Relaxed surfaces of CsIr2Ge2 (I4/mmm)

Miller indices refer to the conventional cell with roughly a = 4.1 Å, c = 14.7 Å. A slab's termination, or an adsorbate's site, needn't be the most stable one. Unless it was free, the lattice is the bulk crystal's, which may come from another functional.

A (001) slab (4 Cs, 8 Ge and 8 Ir atoms), relaxed in r2SCAN:
20
Lattice="5.8342 0 0 0 5.8342 0 0 0 31.0814" pbc="T T F"
Cs 0 0 8.493
Ge 2.917 0 10.564
Ge 0 2.917 10.564
Ir 1.456 1.456 11.869
Ir 4.378 1.456 11.869
Ir 1.456 4.378 11.869
Ir 4.378 4.378 11.869
Ge 0 0 13.187
Ge 2.917 2.917 13.158
Cs 2.917 0 15.541
Cs 0 2.917 15.541
Ge 0 0 17.924
Ge 2.917 2.917 17.894
Ir 1.461 1.461 19.213
Ir 4.373 1.461 19.213
Ir 1.461 4.373 19.213
Ir 4.373 4.373 19.213
Ge 2.917 0 20.517
Ge 0 2.917 20.517
Cs 2.917 2.917 22.589

A (001) slab (2 Cs, 4 Ge and 4 Ir atoms), relaxed in r2SCAN with the first 4 atoms held:
10
Lattice="4.1254 0 0 0 4.1254 0 0 0 28.6975" pbc="T T F"
Ir 2.063 0 11.865
Ir 0 2.063 11.865
Ge 0 0 13.157
Cs 2.063 2.063 15.541
Cs 0 0 8.533
Ge 2.063 2.063 10.538
Ge 0 0 17.952
Ir 2.063 0 19.215
Ir 0 2.063 19.215
Ge 2.063 2.063 20.477
